Relaxed structures: amorphous Si67B27La6 oxynitride with 49% N

A learned potential made each cell by melting and quenching, and DFT then relaxed it at 0 K.

A cell of the glass, with its volume free (B11La2N29O30Si27), relaxed in r2SCAN+rVV10:
99
Lattice="10.6849 0 0 0 10.6849 0 0 0 10.6849" pbc="T T T"
N 3.49 0.489 0.048
N 8.212 4.066 0.12
Si 3.409 9.506 0.054
B 4.825 1.032 0.275
O 8.348 1.048 0.469
O 5.652 5.36 0.455
Si 7.31 5.452 0.591
Si 10.101 0.842 0.724
N 2.073 2.343 0.839
Si 7.115 10.588 0.825
Si 0.782 3.568 0.913
O 9.39 8.409 0.937
Si 8.407 2.709 1.137
N 5.655 0.45 1.247
N 10.117 2.487 1.186
O 3.392 8.851 1.584
O 10.246 10.538 2.034
B 2.258 1.824 2.098
N 1.104 4.59 2.138
B 4.38 8.211 2.136
N 7.559 5.77 2.235
O 7.723 9.986 2.238
O 7.405 2.573 2.331
Si 9.21 9.296 2.302
N 5.358 7.599 2.677
N 2.284 1.341 3.294
Si 6.25 6.348 3.264
Si 8.552 5.579 3.647
Si 0.76 4.693 3.698
La 6.54 1.097 3.789
O 5.41 5.071 3.806
N 9.087 8.473 3.763
N 10.23 5.949 3.979
O 8.512 4.011 4.108
O 0.293 2.931 4.321
B 7.807 8.119 4.418
N 7.463 6.729 4.484
Si 10.23 7.528 4.63
O 0.786 8.552 4.626
Si 1.462 1.674 4.677
N 5.038 2.612 4.934
O 1.877 4.72 4.864
Si 9.379 2.998 5.044
O 7.083 9.154 5
N 8.766 1.441 5.157
Si 5.264 4.245 5.188
N 0.427 0.484 5.466
O 4.805 8.142 5.531
O 2.759 9.63 5.629
B 9.604 0.43 5.655
Si 1.16 9.644 5.777
O 2.584 1.818 5.931
O 2.34 6.943 5.905
N 5.418 0.227 6.114
Si 4.269 1.678 6.111
Si 5.866 9.268 6.093
Si 2.503 5.337 6.208
O 9.701 7.468 6.195
Si 3.333 8.189 6.167
N 4.118 4.973 6.258
N 9.832 3.872 6.393
O 6.459 4.612 6.373
O 9.221 10.057 6.538
B 9.385 4.769 7.196
Si 9.769 8.684 7.302
B 5.919 0.933 7.4
N 0.77 9.142 7.441
Si 5.314 5.068 7.478
O 1.823 4.845 7.622
O 6.08 8.78 7.647
N 4.779 1.748 7.756
N 3.375 8.314 7.853
N 7.168 1.016 8.006
La 0.542 1.48 8.083
B 8.088 1.824 8.424
N 9.062 5.344 8.394
N 5.227 6.4 8.605
Si 4.915 8.069 8.573
Si 1.823 8.321 8.591
N 9.07 8.019 8.697
N 9.181 2.527 8.807
N 5.06 3.999 8.783
B 4.942 2.6 8.916
B 8.665 6.607 8.965
O 1.182 6.874 8.994
O 2.349 2.018 9.137
Si 1.627 5.311 9.199
Si 9.406 4.027 9.549
Si 4.687 5.273 9.836
N 0.434 4.293 9.998
O 2.031 9.062 10.015
O 0.079 0.369 10.063
O 3.047 5.321 10.06
O 4.691 8.715 10.057
O 5.177 2.129 10.194
N 7.914 6.662 10.205
Si 8.442 8.281 10.3
B 2.587 1.593 10.38
O 7.373 9.483 10.355

A cell of the glass, with its volume free (B10La3N29O30Si27), relaxed in r2SCAN+rVV10:
99
Lattice="10.6222 0 0 0 10.6222 0 0 0 10.6222" pbc="T T T"
O 6.899 8.001 0.021
O 9.572 3.675 0.052
B 8.53 4.578 0.145
Si 5.339 8.471 0.108
O 9.041 9.547 0.357
O 0.515 0.584 0.539
Si 9.56 0.459 0.558
N 5.274 10.085 0.631
Si 3.933 0.629 0.659
O 4.637 7.341 1.064
O 10.133 6.49 1.307
N 1.856 7.779 1.302
La 1.289 2.558 1.404
O 5.553 4.272 1.368
N 7.882 4.967 1.384
N 5.143 1.569 1.496
O 2.831 10.383 1.531
B 5.928 0.379 1.578
O 1.717 5.14 1.74
B 6.548 5.073 1.752
Si 0.993 6.586 2.061
Si 1.928 9.184 2.163
N 9.271 0.927 2.274
Si 4.945 3.033 2.29
Si 9.044 5.79 2.286
N 3.337 3.234 2.523
O 0.358 9.485 2.531
N 6.829 0.156 2.714
Si 4.721 7.032 2.654
O 6.223 6.091 2.765
Si 2.712 4.689 3.023
B 8.034 0.978 3.092
O 9.688 4.563 3.123
Si 10.512 0.158 3.338
O 8.385 6.89 3.283
O 5.35 8.415 3.276
N 3.694 5.999 3.48
N 1.47 1.007 3.742
O 5.817 3.204 3.723
O 0.614 6.485 3.691
O 2.545 9.045 3.675
B 7.162 6.61 3.812
Si 5.88 9.844 3.872
N 1.484 4.037 4.126
N 8.095 1.781 4.347
Si 0.094 5.014 4.331
Si 2.746 10.434 4.47
N 4.477 10.573 4.614
Si 1.477 2.424 4.775
N 9.747 10.473 4.809
Si 6.678 2.493 4.93
N 6.714 6.66 5.102
O 6.986 9.646 5.057
Si 9.378 1.378 5.582
O 2.879 2.431 5.633
La 4.8 5.334 5.626
Si 8.482 9.791 5.747
N 9.952 4.693 5.787
N 0.149 2.312 5.853
B 4.932 0.384 5.961
N 5.713 1.549 6.021
O 2.138 10.393 5.98
N 7.005 3.652 6.215
O 8.797 8.287 6.227
Si 7.512 7.284 6.456
B 0.058 3.611 6.71
Si 8.514 4.435 6.701
N 8.537 0.535 6.872
N 4.091 7.347 6.883
Si 2.859 3.084 7.149
N 4.488 10.245 7.198
Si 5.869 2.704 7.299
N 1.449 4.098 7.3
N 8.075 5.963 7.334
O 6.507 8.209 7.358
N 4.431 3.581 7.488
Si 2.792 10.504 7.453
Si 4.964 8.613 7.647
B 3.269 6.743 7.747
N 9.487 3.415 7.765
O 2.458 1.543 7.952
B 1.284 5.32 8.146
Si 7.92 0.84 8.467
O 6.718 1.983 8.499
N 2.455 6.103 8.535
O 2.065 9.621 8.534
N 0.084 5.898 8.645
Si 9.09 6.192 8.676
O 7.398 10.009 9.002
O 9.038 7.8 9.136
Si 9.884 2.77 9.283
O 4.665 8.425 9.258
B 2.094 1.823 9.351
O 0.899 2.555 9.483
La 1.03 7.92 9.627
N 9.042 1.321 9.699
O 8.184 5.326 9.719
Si 8.056 8.844 9.914
N 2.978 1.619 10.357

A cell of the glass, with its volume free (B11La2N29O30Si27), relaxed in r2SCAN+rVV10:
99
Lattice="10.9599 0 0 0 10.9599 0 0 0 10.9599" pbc="T T T"
N 9.444 6.174 0.048
B 8.212 6.966 -0.001
Si 2.395 8.705 0.022
N 7.844 0.748 0.087
Si 7.434 2.422 0.053
O 1.359 9.982 0.14
N 1.478 7.129 0.2
N 0.589 4.87 0.348
Si 10.776 10.266 0.51
O 10.152 8.778 0.749
Si 10.957 6.489 0.923
Si 4.589 2.11 0.959
N 3.692 8.952 1.018
O 6.186 2.47 1.183
N 7.854 7.697 1.225
Si 4.58 10.301 1.161
La 1.091 2.258 1.647
O 3.87 0.809 1.69
O 3.742 3.284 1.772
N 5.355 5.644 1.759
N 10.636 0.21 1.954
Si 9.379 8.066 2.028
N 6.004 10.204 2.189
Si 7.109 8.88 2.291
B 5.776 6.684 2.402
N 10.447 6.845 2.512
Si 4.489 4.491 2.572
N 8.681 9.276 3.018
N 6.06 7.793 3.184
O 0.404 3.288 3.254
O 3.183 5.148 3.334
Si 9.809 10.592 3.347
O 5.463 3.758 3.642
B 5.599 10.651 3.57
O 8.904 0.794 4.034
B 4.983 8.347 3.99
N 6.035 0.948 4.076
La 10.726 5.134 4.237
O 3.998 7.525 4.383
N 4.913 9.727 4.447
Si 5.754 2.522 4.622
Si 3.323 6.118 4.601
O 10.8 10.106 4.597
Si 7.578 0.945 4.917
O 1.81 6.468 5.037
O 2.328 9.639 5.169
N 7.36 2.587 5.261
O 4.091 5.395 5.793
Si 0.838 9.756 5.823
Si 3.785 10.003 5.781
N 4.629 2.735 5.91
N 9.161 4.676 6.04
O 7.453 10.762 6.089
Si 7.819 3.754 6.372
O 6.491 4.712 6.513
O 0.582 8.261 6.458
N 3.506 0.541 6.603
Si 4.934 4.298 6.586
Si 1.398 6.887 6.595
B 4.418 1.649 6.849
O 0.403 5.644 6.758
O 4.177 8.96 7.01
N 1.055 10.819 7.2
Si 9.887 5.378 7.374
O 9.634 10.165 7.367
B 2.291 0.566 7.488
Si 8.012 10.089 7.461
N 2.624 6.771 7.72
O 8.03 2.981 7.806
O 9.291 6.842 7.754
N 7.433 8.544 7.938
O 5.077 1.757 8.061
Si 10.646 0.171 8.24
O 10.253 1.76 8.164
N 4.438 4.345 8.232
Si 3.605 8.105 8.25
B 8.22 7.368 8.357
N 2.249 1.352 8.68
N 7.709 0.106 8.839
Si 9.319 2.94 8.768
N 10.135 4.434 8.753
Si 3.613 5.746 8.756
O 4.644 7.034 8.978
Si 5.054 3.006 9.118
B 6.942 8.336 9.324
O 2.823 8.924 9.375
B 3.019 1.822 9.58
N 7.595 7.108 9.67
O 6.49 3.088 9.817
B 8.711 0.298 9.924
N 10.117 10.905 9.947
O 2.755 5.252 10.038
O 6.398 9.206 10.2
Si 6.622 10.819 10.166
N 3.933 2.495 10.346
Si 9.979 4.675 10.44
N 8.995 3.169 10.566
O 5.157 0.239 10.742
B 1.718 5.748 10.766

A cell of the glass, with its volume free (B11La2N29O30Si27), relaxed in r2SCAN+rVV10:
99
Lattice="10.6981 0 0 0 10.6981 0 0 0 10.6981" pbc="T T T"
La 6.711 8.458 0.126
O 3.165 4.481 0.335
N 5.771 0.124 0.39
N 0.002 9.453 0.366
Si 1.644 9.651 0.351
O 2.051 0.474 0.741
N 9.95 1.317 0.745
Si 0.962 1.655 0.903
O 7.405 2.241 0.98
O 9.308 4.088 1.052
Si 2.942 7.273 1.174
Si 8.926 2.559 1.375
Si 6.562 0.993 1.619
B 3.625 4.867 1.554
O 4.558 7.711 1.554
N 2.146 8.662 1.745
O 4.772 4.28 2.006
N 3.109 5.976 2.327
O 7.905 7.699 2.422
N 1.091 2.209 2.485
N 5.388 1.693 2.606
La 9.947 8.996 2.619
N 7.672 0.322 2.909
N 9.232 2.478 3.065
B 10.633 2.895 3.155
Si 5.027 3.227 3.174
Si 4.37 6.977 3.155
B 6.782 7.677 3.156
O 3.357 10.585 3.321
B 8.906 1.085 3.434
O 6.119 8.883 3.411
Si 2.524 9.189 3.39
N 5.984 6.496 3.55
Si 4.423 0.973 3.78
Si 1.99 2.646 3.889
N 0.68 3.779 4.031
N 9.787 0.281 4.136
N 3.657 2.565 4.067
N 6.159 3.961 4.178
B 6.567 5.358 4.236
N 1.133 9.42 4.246
Si 6.807 10.166 4.163
N 3.481 8.006 4.28
O 10.176 5.83 4.399
B 0.575 5.019 4.665
O 5.524 0.282 4.807
Si 0.473 0.05 4.965
O 1.527 1.57 5.144
O 7.771 9.55 5.307
N 7.509 5.377 5.371
Si 9.124 5.83 5.683
Si 6.801 3.778 5.766
N 1.496 5.163 5.785
Si 3.171 8.148 6.037
N 9.316 7.372 6.335
B 1.056 1.644 6.538
O 7.952 2.854 6.536
N 1.609 7.613 6.587
Si 8.316 8.736 6.611
N 0.502 0.357 6.668
O 5.46 3.476 6.674
O 4.449 7.257 6.713
N 9.745 4.725 6.849
B 1.695 6.176 6.797
O 3.314 9.563 6.913
Si 0.724 4.356 7.125
Si 10.674 8.016 7.268
O 6.906 8.379 7.365
N 0.921 2.689 7.479
N 9.642 9.427 7.45
B 10.299 10.673 7.703
Si 8.6 3.825 7.756
Si 5.543 7.651 7.862
N 1.592 5.494 8.097
Si 5.751 3.498 8.288
N 7.137 4.518 8.337
Si 3.567 9.745 8.535
O 4.102 0.514 8.835
O 0.217 7.564 8.816
N 10.207 0.719 8.907
O 4.803 8.702 8.89
O 6.094 2.061 8.967
Si 0.112 2.34 9.036
O 6.07 6.606 8.994
O 4.474 4.126 9.091
N 9.549 3.505 9.155
B 7.2 5.712 9.166
Si 1.135 6.388 9.479
O 2.366 9.411 9.572
Si 5.093 1.183 9.96
N 8.204 6.032 10.059
B 3.923 3.616 10.246
O 1.181 2.588 10.253
Si 9.413 4.884 10.337
O 2.397 6.938 10.392
O 8.243 9.953 10.415
Si 9.688 10.635 10.393
O 0.2 5.556 10.48
O 4.156 2.354 10.67

A cell of the glass, with its volume free (B11La3N30O32Si28), relaxed in r2SCAN+rVV10:
104
Lattice="10.8143 0 0 0 10.8143 0 0 0 10.8143" pbc="T T T"
O 2.77 6.369 0.142
Si 6.986 1.866 0.256
Si 2.447 4.884 0.675
B 6.462 9.813 0.907
Si 8.936 6.544 0.976
N 6.898 0.333 1.056
Si 0.337 0.747 1.101
O 10.755 9.947 1.069
O 0.918 4.917 1.222
O 2.023 0.808 1.316
La 6.164 4.505 1.471
N 7.648 2.631 1.636
N 7.427 6.634 1.654
La 3.559 9.401 1.778
N 5.831 8.988 1.947
O 3.538 4.74 1.965
Si 7.551 1.133 2.44
N 10.151 6.794 2.384
Si 6.917 7.883 2.647
Si 0.325 5.434 2.663
O 8.964 0.445 2.755
Si 2.132 1.319 2.907
O 8.29 8.724 2.948
N 0.324 1.242 3.032
N 2.055 2.946 3.298
O 10.383 4.12 3.301
Si 2.867 4.427 3.443
B 10.066 0.24 3.51
O 3.284 0.382 3.522
N 5.934 3.531 3.531
Si 9.675 8.117 3.469
O 1.698 5.593 3.584
O 6.551 0.754 3.659
Si 0.421 2.887 3.93
N 10.473 9.617 3.921
O 6.495 7.272 4.136
N 3.017 8.794 4.181
O 7.81 5.251 4.402
Si 7.337 3.677 4.563
B 5.209 3.805 4.704
O 8.543 2.583 4.762
N 3.873 4.381 4.797
B 6.354 0.478 4.943
B 7.072 6.306 4.934
O 9.488 7.349 4.926
B 2.222 8.047 4.955
O 9.877 0.625 5.141
Si 3.517 10.251 5.104
B 10.213 10.08 5.246
N 5.045 0.187 5.55
O 0.567 3.002 5.549
O 2.175 0.164 5.826
N 6.155 3.685 5.834
N 1.269 7.467 5.757
O 3.778 6.74 6.038
N 7.32 0.527 6.082
Si 8.757 1.531 6.173
Si 10.44 7.765 6.155
Si 3.441 5.137 6.257
N 6.759 6.306 6.365
N 10.168 9.399 6.469
B 1.457 3.405 6.608
N 1.802 4.899 6.692
N 3.413 9.32 6.796
Si 5.892 0.48 7.034
Si 6.083 4.841 7.033
B 2.304 10.196 6.976
O 8.331 2.803 7.17
Si 1.325 6.438 7.239
Si 3.863 7.787 7.306
O 2.079 2.589 7.438
O 4.477 4.747 7.456
B 6.745 7.153 7.532
N 10.502 6.874 7.641
N 9.802 0.948 7.754
O 5.829 1.927 7.894
Si 10.612 10.271 7.867
O 1.44 10.317 8.036
N 5.45 7.515 8.079
O 5.482 10.29 8.218
Si 7.212 2.787 8.336
N 2.516 7.138 8.279
N 6.87 4.449 8.519
N 7.873 7.109 8.545
Si 9.484 7.606 8.898
N 10.07 9.266 9.128
La 3.575 2.138 9.249
Si 9.537 1.488 9.343
Si 7.363 5.75 9.501
B 5.263 7.333 9.513
N 7.955 1.971 9.629
Si 5.044 9.784 9.69
Si 2.669 7.577 9.894
N 4.226 8.264 10.02
O 5.908 6.321 10.173
O 4.107 0.033 10.439
O 2.718 3.746 10.446
O 6.466 9.385 10.375
N 10.636 1.446 10.534
O 5.619 2.647 10.613
O 8.437 5.295 10.645
N 9.85 7.405 10.616
O 1.596 8.603 10.583
Si 10.771 8.873 10.648

A cell of the glass, with its volume free (B11La2N29O30Si27), relaxed in r2SCAN+rVV10:
99
Lattice="10.8124 0 0 0 10.8124 0 0 0 10.8124" pbc="T T T"
Si 3.483 1.494 0.056
N 7.27 4.412 0.124
O 2.94 8.039 0.111
Si 8.689 8.29 0.134
O 1.798 1.651 0.404
Si 6.421 5.928 0.486
Si 3.749 9.379 0.537
N 7.299 7.397 0.648
N 7.694 9.715 0.623
Si 8.227 0.551 0.824
O 10.64 3.236 0.836
B 6.627 8.72 0.807
Si 0.676 0.331 1.008
O 9.992 8.09 0.996
N 5.23 8.769 1.157
N 6.994 1.721 1.383
O 4.333 1.817 1.413
N 9.822 0.358 1.485
O 5.338 6.063 1.725
O 2.884 9.918 1.819
Si 4.908 7.525 2.347
Si 5.643 1.735 2.421
Si 0.221 3.491 2.416
O 1.013 0.52 2.584
O 10.76 5.085 2.682
O 3.344 7.578 2.82
B 10.385 0.886 2.852
N 1.824 3.214 2.901
O 5.631 0.271 3.13
N 10.017 2.338 3.15
La 9.721 8.891 3.082
Si 2.696 9.031 3.191
O 5.693 2.992 3.536
N 5.73 8.173 3.726
O 1.261 9.049 3.846
B 1.758 2.78 4.127
Si 5.305 9.856 4.127
N 9.89 0.279 4.203
Si 10.469 5.524 4.205
B 9.503 1.689 4.289
O 8.939 4.792 4.349
O 3.656 9.814 4.32
N 10.323 7.14 4.536
Si 5.783 3.986 4.843
N 6.642 5.547 4.856
O 7.928 7.981 5.026
Si 6.413 7.302 5.055
B 8.071 5.346 5.202
O 8.757 2.235 5.291
O 0.746 4.928 5.26
N 1.488 2.338 5.403
O 6.092 10.252 5.47
La 1.194 10.747 5.512
O 4.322 4.389 5.567
Si 9.279 7.383 5.792
Si 0.894 3.687 6.295
N 6.099 3.193 6.418
N 8.644 5.949 6.449
B 9.132 2.505 6.545
O 5.757 7.897 6.462
B 4.885 3.924 6.749
O 9.752 8.49 6.869
Si 6.014 9.485 6.904
N 10.086 3.532 6.959
O 1.917 4.059 7.481
N 8.367 1.85 7.583
Si 9.187 4.862 7.64
O 7.423 9.599 7.692
O 4.855 10.327 7.67
Si 7.033 2.855 7.84
N 2.008 10.668 7.954
N 4.521 4.156 8.129
Si 8.952 9.218 8.09
N 7.79 4.308 8.417
N 9.903 10.562 8.448
O 3.539 8.459 8.558
Si 3.49 10.096 8.558
O 10.034 5.654 8.788
Si 9.329 1.326 8.887
Si 2.733 4.22 8.885
B 0.17 6.519 8.949
Si 0.713 0.088 8.994
B 4.712 5.471 8.962
N 1.083 7.4 9.039
B 4.814 3.01 9.085
N 0.158 1.768 9.255
N 6.115 2.486 9.284
N 3.375 5.834 9.251
O 8.875 8.19 9.338
B 7.058 4.847 9.521
Si 2.685 7.387 9.453
N 5.941 5.796 9.589
N 3.586 2.741 9.696
O 1.459 4.169 9.949
N 3.78 10.697 10.23
N 8.403 1.556 10.258
Si 0.755 2.828 10.424
O 0.912 10.227 10.51
Si 7.171 2.661 10.738
